Relaxed structures from a DFT study of RuH(PF3)2 adsorbed on Ru(0001)

They can include metastable forms and reference structures, such as a clean host or a free molecule. Learned potentials proposed many of the starting structures, and made any amorphous part.

A slab (F6HP2Ru65), relaxed in rev-vdW-DF2 with the first 32 atoms held:
74
Lattice="10.8425 0 0 -5.4212 9.3898 0 0 0 25" pbc="T T F"
Ru 0 1.565 6
Ru 2.711 1.565 6
Ru 5.421 1.565 6
Ru 8.132 1.565 6
Ru -1.355 3.912 6
Ru 1.355 3.912 6
Ru 4.066 3.912 6
Ru 6.777 3.912 6
Ru -2.711 6.26 6
Ru 0 6.26 6
Ru 2.711 6.26 6
Ru 5.421 6.26 6
Ru -4.066 8.607 6
Ru -1.355 8.607 6
Ru 1.355 8.607 6
Ru 4.066 8.607 6
Ru 1.355 0.783 8.138
Ru 4.066 0.783 8.138
Ru 6.777 0.783 8.138
Ru 9.487 0.783 8.138
Ru 0 3.13 8.138
Ru 2.711 3.13 8.138
Ru 5.421 3.13 8.138
Ru 8.132 3.13 8.138
Ru -1.355 5.477 8.138
Ru 1.355 5.477 8.138
Ru 4.066 5.477 8.138
Ru 6.777 5.477 8.138
Ru -2.711 7.825 8.138
Ru 0 7.825 8.138
Ru 2.711 7.825 8.138
Ru 5.421 7.825 8.138
Ru 0.005 1.553 10.255
Ru 2.721 1.559 10.267
Ru 5.425 1.564 10.266
Ru 8.142 1.561 10.266
Ru -1.363 3.917 10.253
Ru 1.369 3.916 10.264
Ru 4.081 3.913 10.266
Ru 6.782 3.904 10.274
Ru 0.013 6.249 10.268
Ru -2.706 6.26 10.276
Ru 2.71 6.252 10.277
Ru 5.438 6.264 10.277
Ru -4.062 8.603 10.286
Ru -1.348 8.604 10.273
Ru 1.36 8.6 10.271
Ru 4.072 8.603 10.272
Ru 1.362 0.785 12.341
Ru 4.075 0.778 12.333
Ru 6.782 0.781 12.329
Ru 9.475 0.763 12.328
Ru -0.052 3.104 12.332
Ru 5.422 3.12 12.327
Ru 8.126 3.132 12.327
Ru -1.368 5.491 12.334
Ru 4.083 5.496 12.338
Ru 6.791 5.47 12.331
Ru -2.705 7.821 12.334
Ru 0.012 7.806 12.337
Ru 2.699 7.83 12.334
Ru 5.425 7.829 12.33
Ru 2.763 3.09 12.355
Ru 1.358 5.52 12.378
H -0.195 3.188 14.083
Ru 1.543 3.569 14.456
F 4.094 5.681 14.999
P 3.274 4.399 15.515
F 0.475 0.677 15.594
P 1.517 1.85 15.809
F 4.539 3.506 15.834
F 2.811 0.96 15.967
F 3.027 4.939 16.98
F 1.236 2.085 17.348

A slab (F6HP2Ru65), relaxed in rev-vdW-DF2 with the first 32 atoms held:
74
Lattice="10.8425 0 0 -5.4212 9.3898 0 0 0 25" pbc="T T F"
Ru 0 1.565 6
Ru 2.711 1.565 6
Ru 5.421 1.565 6
Ru 8.132 1.565 6
Ru -1.355 3.912 6
Ru 1.355 3.912 6
Ru 4.066 3.912 6
Ru 6.777 3.912 6
Ru -2.711 6.26 6
Ru 0 6.26 6
Ru 2.711 6.26 6
Ru 5.421 6.26 6
Ru -4.066 8.607 6
Ru -1.355 8.607 6
Ru 1.355 8.607 6
Ru 4.066 8.607 6
Ru 1.355 0.783 8.138
Ru 4.066 0.783 8.138
Ru 6.777 0.783 8.138
Ru 9.487 0.783 8.138
Ru 0 3.13 8.138
Ru 2.711 3.13 8.138
Ru 5.421 3.13 8.138
Ru 8.132 3.13 8.138
Ru -1.355 5.477 8.138
Ru 1.355 5.477 8.138
Ru 4.066 5.477 8.138
Ru 6.777 5.477 8.138
Ru -2.711 7.825 8.138
Ru 0 7.825 8.138
Ru 2.711 7.825 8.138
Ru 5.421 7.825 8.138
Ru 0.006 1.549 10.259
Ru 2.715 1.565 10.264
Ru 5.431 1.564 10.27
Ru 8.141 1.566 10.266
Ru -1.357 3.913 10.267
Ru 1.366 3.914 10.262
Ru 4.073 3.909 10.272
Ru 6.786 3.911 10.267
Ru -2.701 6.26 10.273
Ru 0.002 6.259 10.266
Ru 2.723 6.258 10.281
Ru 5.417 6.26 10.277
Ru -4.056 8.604 10.274
Ru -1.349 8.602 10.268
Ru 1.361 8.603 10.27
Ru 4.072 8.599 10.276
Ru 1.358 0.774 12.328
Ru 4.068 0.784 12.327
Ru 6.786 0.794 12.333
Ru 9.485 0.766 12.335
Ru 0.061 3.097 12.342
Ru 2.729 3.129 12.328
Ru 5.427 3.12 12.332
Ru 1.377 5.489 12.336
Ru 4.06 5.465 12.33
Ru 6.767 5.482 12.338
Ru -2.696 7.83 12.331
Ru -0.006 7.822 12.333
Ru 2.715 7.833 12.332
Ru 5.424 7.838 12.329
Ru 8.069 3.08 12.363
Ru -1.357 5.547 12.38
H 0.191 3.101 14.107
Ru -1.293 4.089 14.417
F 6.629 5.613 15.034
F 1.441 5.558 15.424
P 7.703 4.526 15.528
F 6.68 3.354 15.807
P -0.085 5.291 15.787
F -0.492 6.791 16.076
F 7.792 5.062 17.014
F 0.144 4.852 17.288

A slab (F6HP2Ru65), relaxed in rev-vdW-DF2 with the first 32 atoms held:
74
Lattice="10.8425 0 0 -5.4212 9.3898 0 0 0 25" pbc="T T F"
Ru 0 1.565 6
Ru 2.711 1.565 6
Ru 5.421 1.565 6
Ru 8.132 1.565 6
Ru -1.355 3.912 6
Ru 1.355 3.912 6
Ru 4.066 3.912 6
Ru 6.777 3.912 6
Ru -2.711 6.26 6
Ru 0 6.26 6
Ru 2.711 6.26 6
Ru 5.421 6.26 6
Ru -4.066 8.607 6
Ru -1.355 8.607 6
Ru 1.355 8.607 6
Ru 4.066 8.607 6
Ru 1.355 0.783 8.138
Ru 4.066 0.783 8.138
Ru 6.777 0.783 8.138
Ru 9.487 0.783 8.138
Ru 0 3.13 8.138
Ru 2.711 3.13 8.138
Ru 5.421 3.13 8.138
Ru 8.132 3.13 8.138
Ru -1.355 5.477 8.138
Ru 1.355 5.477 8.138
Ru 4.066 5.477 8.138
Ru 6.777 5.477 8.138
Ru -2.711 7.825 8.138
Ru 0 7.825 8.138
Ru 2.711 7.825 8.138
Ru 5.421 7.825 8.138
Ru 0.008 1.555 10.284
Ru 2.717 1.561 10.27
Ru 5.428 1.559 10.269
Ru 8.139 1.561 10.263
Ru -1.344 3.902 10.253
Ru 1.363 3.908 10.277
Ru 4.073 3.909 10.267
Ru 6.785 3.909 10.269
Ru -2.706 6.264 10.264
Ru 0.006 6.257 10.276
Ru 2.718 6.255 10.277
Ru 5.428 6.256 10.27
Ru -4.06 8.604 10.278
Ru -1.356 8.601 10.264
Ru 1.37 8.603 10.253
Ru 4.078 8.606 10.284
Ru 1.369 0.779 12.334
Ru 4.073 0.774 12.335
Ru 6.774 0.775 12.327
Ru 9.483 0.785 12.332
Ru 0 3.112 12.336
Ru 2.712 3.132 12.332
Ru 5.427 3.127 12.326
Ru 8.137 3.136 12.327
Ru 4.065 5.475 12.331
Ru 6.787 5.475 12.335
Ru 2.727 7.834 12.336
Ru 5.431 7.814 12.334
Ru -1.46 5.402 12.355
Ru 1.442 5.427 12.37
Ru -2.695 7.816 12.353
Ru 0.013 7.953 12.355
Ru -0.069 6.3 14.301
H 1.36 5.466 14.411
F -0.753 3.332 15.54
F 2.193 8.342 15.531
P 0.723 7.784 15.747
P -0.977 4.888 15.752
F -0.012 9.17 15.945
F -2.545 4.86 15.952
F -0.582 4.928 17.28
F 0.883 7.424 17.276

A slab (F6HP2Ru65), relaxed in rev-vdW-DF2 with the first 32 atoms held:
74
Lattice="10.8425 0 0 -5.4212 9.3898 0 0 0 25" pbc="T T F"
Ru 0 1.565 6
Ru 2.711 1.565 6
Ru 5.421 1.565 6
Ru 8.132 1.565 6
Ru -1.355 3.912 6
Ru 1.355 3.912 6
Ru 4.066 3.912 6
Ru 6.777 3.912 6
Ru -2.711 6.26 6
Ru 0 6.26 6
Ru 2.711 6.26 6
Ru 5.421 6.26 6
Ru -4.066 8.607 6
Ru -1.355 8.607 6
Ru 1.355 8.607 6
Ru 4.066 8.607 6
Ru 1.355 0.783 8.138
Ru 4.066 0.783 8.138
Ru 6.777 0.783 8.138
Ru 9.487 0.783 8.138
Ru 0 3.13 8.138
Ru 2.711 3.13 8.138
Ru 5.421 3.13 8.138
Ru 8.132 3.13 8.138
Ru -1.355 5.477 8.138
Ru 1.355 5.477 8.138
Ru 4.066 5.477 8.138
Ru 6.777 5.477 8.138
Ru -2.711 7.825 8.138
Ru 0 7.825 8.138
Ru 2.711 7.825 8.138
Ru 5.421 7.825 8.138
Ru 2.71 1.542 10.243
Ru 1.378 3.916 10.245
Ru 0.004 1.574 10.27
Ru 5.423 1.561 10.264
Ru 8.139 1.564 10.273
Ru -1.338 3.903 10.281
Ru 4.075 3.914 10.275
Ru 6.782 3.908 10.287
Ru -2.711 6.257 10.274
Ru -0.007 6.25 10.26
Ru 2.723 6.26 10.273
Ru 5.43 6.257 10.28
Ru -4.068 8.595 10.281
Ru -1.348 8.608 10.262
Ru 1.358 8.61 10.269
Ru 4.076 8.609 10.275
Ru 1.348 0.747 12.328
Ru 4.056 0.788 12.326
Ru 6.769 0.778 12.325
Ru 9.491 0.76 12.331
Ru 2.815 3.03 12.349
Ru 5.416 3.118 12.329
Ru -1.379 5.514 12.328
Ru 6.77 5.478 12.331
Ru 1.335 5.646 12.334
Ru -2.701 7.83 12.328
Ru 0 7.815 12.329
Ru 5.418 7.821 12.335
Ru 2.708 7.859 12.332
Ru -0.05 3.119 12.443
Ru 8.133 3.13 12.358
Ru 4.029 5.476 12.405
H 3.11 5.282 14.058
Ru 1.809 4.021 14.229
F 8.707 3.079 14.681
P -0.422 3.196 14.698
F -0.327 1.944 15.669
P 2.89 2.91 15.841
F -0.575 4.388 15.769
F 2.761 1.338 15.902
F 4.466 2.993 15.905
F 2.593 3.225 17.36

A slab (F6HP2Ru65), relaxed in rev-vdW-DF2 with the first 32 atoms held:
74
Lattice="10.8425 0 0 -5.4212 9.3898 0 0 0 25" pbc="T T F"
Ru 0 1.565 6
Ru 2.711 1.565 6
Ru 5.421 1.565 6
Ru 8.132 1.565 6
Ru -1.355 3.912 6
Ru 1.355 3.912 6
Ru 4.066 3.912 6
Ru 6.777 3.912 6
Ru -2.711 6.26 6
Ru 0 6.26 6
Ru 2.711 6.26 6
Ru 5.421 6.26 6
Ru -4.066 8.607 6
Ru -1.355 8.607 6
Ru 1.355 8.607 6
Ru 4.066 8.607 6
Ru 1.355 0.783 8.138
Ru 4.066 0.783 8.138
Ru 6.777 0.783 8.138
Ru 9.487 0.783 8.138
Ru 0 3.13 8.138
Ru 2.711 3.13 8.138
Ru 5.421 3.13 8.138
Ru 8.132 3.13 8.138
Ru -1.355 5.477 8.138
Ru 1.355 5.477 8.138
Ru 4.066 5.477 8.138
Ru 6.777 5.477 8.138
Ru -2.711 7.825 8.138
Ru 0 7.825 8.138
Ru 2.711 7.825 8.138
Ru 5.421 7.825 8.138
Ru 0.011 1.557 10.263
Ru 2.712 1.561 10.271
Ru 5.426 1.565 10.267
Ru 8.139 1.565 10.266
Ru -1.35 3.913 10.263
Ru 1.361 3.911 10.277
Ru 4.067 3.911 10.273
Ru 6.784 3.912 10.271
Ru -2.71 6.256 10.285
Ru 0.006 6.261 10.264
Ru 2.721 6.261 10.258
Ru 5.435 6.259 10.281
Ru -4.06 8.595 10.27
Ru -1.349 8.606 10.268
Ru 1.361 8.603 10.264
Ru 4.072 8.605 10.264
Ru 4.068 0.791 12.334
Ru 6.779 0.781 12.322
Ru 9.485 0.783 12.328
Ru 5.418 3.12 12.331
Ru 8.137 3.123 12.333
Ru -1.346 5.476 12.34
Ru 4.082 5.48 12.34
Ru 6.778 5.467 12.332
Ru -2.705 7.836 12.329
Ru 0.006 7.832 12.328
Ru 2.706 7.825 12.326
Ru 5.419 7.835 12.33
Ru 1.36 0.751 12.352
Ru -0.112 3.064 12.373
Ru 2.81 3.085 12.38
Ru 1.353 5.599 12.37
H 1.312 2.372 13.496
Ru 1.323 4.177 14.321
F 4.272 5.442 15.243
F -1.285 5.787 15.538
P -0.403 4.479 15.68
P 2.749 5.191 15.655
F -1.583 3.428 15.75
F 2.445 6.671 16.124
F 3.039 4.575 17.081
F -0.149 4.579 17.238

A slab (F6HP2Ru65), relaxed in rev-vdW-DF2 with the first 32 atoms held:
74
Lattice="10.8425 0 0 -5.4212 9.3898 0 0 0 25" pbc="T T F"
Ru 0 1.565 6
Ru 2.711 1.565 6
Ru 5.421 1.565 6
Ru 8.132 1.565 6
Ru -1.355 3.912 6
Ru 1.355 3.912 6
Ru 4.066 3.912 6
Ru 6.777 3.912 6
Ru -2.711 6.26 6
Ru 0 6.26 6
Ru 2.711 6.26 6
Ru 5.421 6.26 6
Ru -4.066 8.607 6
Ru -1.355 8.607 6
Ru 1.355 8.607 6
Ru 4.066 8.607 6
Ru 1.355 0.783 8.138
Ru 4.066 0.783 8.138
Ru 6.777 0.783 8.138
Ru 9.487 0.783 8.138
Ru 0 3.13 8.138
Ru 2.711 3.13 8.138
Ru 5.421 3.13 8.138
Ru 8.132 3.13 8.138
Ru -1.355 5.477 8.138
Ru 1.355 5.477 8.138
Ru 4.066 5.477 8.138
Ru 6.777 5.477 8.138
Ru -2.711 7.825 8.138
Ru 0 7.825 8.138
Ru 2.711 7.825 8.138
Ru 5.421 7.825 8.138
Ru -4.067 8.6 10.248
Ru 0.008 1.561 10.264
Ru 2.713 1.556 10.264
Ru 5.42 1.568 10.283
Ru 8.135 1.566 10.267
Ru -1.35 3.911 10.291
Ru 1.367 3.91 10.266
Ru 4.074 3.912 10.257
Ru 6.788 3.914 10.275
Ru -2.704 6.242 10.261
Ru -0.005 6.264 10.264
Ru 2.715 6.256 10.264
Ru 5.427 6.265 10.262
Ru -1.348 8.604 10.254
Ru 1.356 8.602 10.274
Ru 4.074 8.605 10.273
Ru 6.772 0.778 12.333
Ru 9.481 0.777 12.327
Ru 0.02 3.124 12.344
Ru 5.446 3.14 12.349
Ru 8.122 3.123 12.333
Ru -1.341 5.462 12.329
Ru 1.354 5.499 12.328
Ru 4.059 5.47 12.329
Ru 6.757 5.457 12.329
Ru 0.018 7.847 12.332
Ru 2.714 7.824 12.32
Ru 5.408 7.848 12.328
Ru 1.237 0.721 12.378
Ru 4.155 0.741 12.379
Ru 2.696 3.292 12.393
Ru -2.707 7.793 12.455
H 4.189 2.177 13.547
Ru 2.367 1.717 14.224
P -2.712 7.661 14.64
F -1.653 6.786 15.427
F -3.993 7.165 15.43
F -2.497 8.995 15.549
F -0.645 1.721 15.64
P 0.773 2.421 15.591
F 0.27 3.92 15.606
F 1.105 2.307 17.138

A slab (F6HP2Ru65), relaxed in rev-vdW-DF2 with the first 32 atoms held:
74
Lattice="10.8425 0 0 -5.4212 9.3898 0 0 0 25" pbc="T T F"
Ru 0 1.565 6
Ru 2.711 1.565 6
Ru 5.421 1.565 6
Ru 8.132 1.565 6
Ru -1.355 3.912 6
Ru 1.355 3.912 6
Ru 4.066 3.912 6
Ru 6.777 3.912 6
Ru -2.711 6.26 6
Ru 0 6.26 6
Ru 2.711 6.26 6
Ru 5.421 6.26 6
Ru -4.066 8.607 6
Ru -1.355 8.607 6
Ru 1.355 8.607 6
Ru 4.066 8.607 6
Ru 1.355 0.783 8.138
Ru 4.066 0.783 8.138
Ru 6.777 0.783 8.138
Ru 9.487 0.783 8.138
Ru 0 3.13 8.138
Ru 2.711 3.13 8.138
Ru 5.421 3.13 8.138
Ru 8.132 3.13 8.138
Ru -1.355 5.477 8.138
Ru 1.355 5.477 8.138
Ru 4.066 5.477 8.138
Ru 6.777 5.477 8.138
Ru -2.711 7.825 8.138
Ru 0 7.825 8.138
Ru 2.711 7.825 8.138
Ru 5.421 7.825 8.138
Ru -0.001 1.562 10.247
Ru 2.722 1.556 10.254
Ru 5.422 1.562 10.272
Ru 8.142 1.562 10.276
Ru -1.341 3.912 10.283
Ru 1.365 3.901 10.265
Ru 4.067 3.909 10.268
Ru 6.787 3.915 10.267
Ru -2.707 6.261 10.276
Ru 0.003 6.26 10.26
Ru 2.714 6.261 10.263
Ru 5.432 6.259 10.294
Ru -4.059 8.588 10.259
Ru -1.349 8.613 10.265
Ru 1.361 8.604 10.264
Ru 4.083 8.612 10.261
Ru 4.081 0.81 12.331
Ru 6.779 0.783 12.32
Ru 9.472 0.801 12.331
Ru 5.428 3.128 12.326
Ru 8.134 3.126 12.333
Ru 4.06 5.478 12.341
Ru 6.788 5.471 12.334
Ru -2.683 7.807 12.327
Ru 0.011 7.819 12.332
Ru 5.417 7.809 12.332
Ru 2.721 7.852 12.328
Ru -0.089 3.085 12.379
Ru 2.823 3.077 12.38
Ru -1.365 5.479 12.354
Ru 1.382 5.644 12.383
Ru 1.35 0.748 12.451
H -0.233 4.402 13.625
Ru 1.659 4.107 14.216
P 1.369 0.626 14.639
F 2.665 0.153 15.42
F -5.089 9.116 15.427
F 1.132 1.951 15.548
F 4.687 4.224 15.619
P 3.231 4.843 15.594
F 3.645 6.367 15.648
F 2.917 4.663 17.138
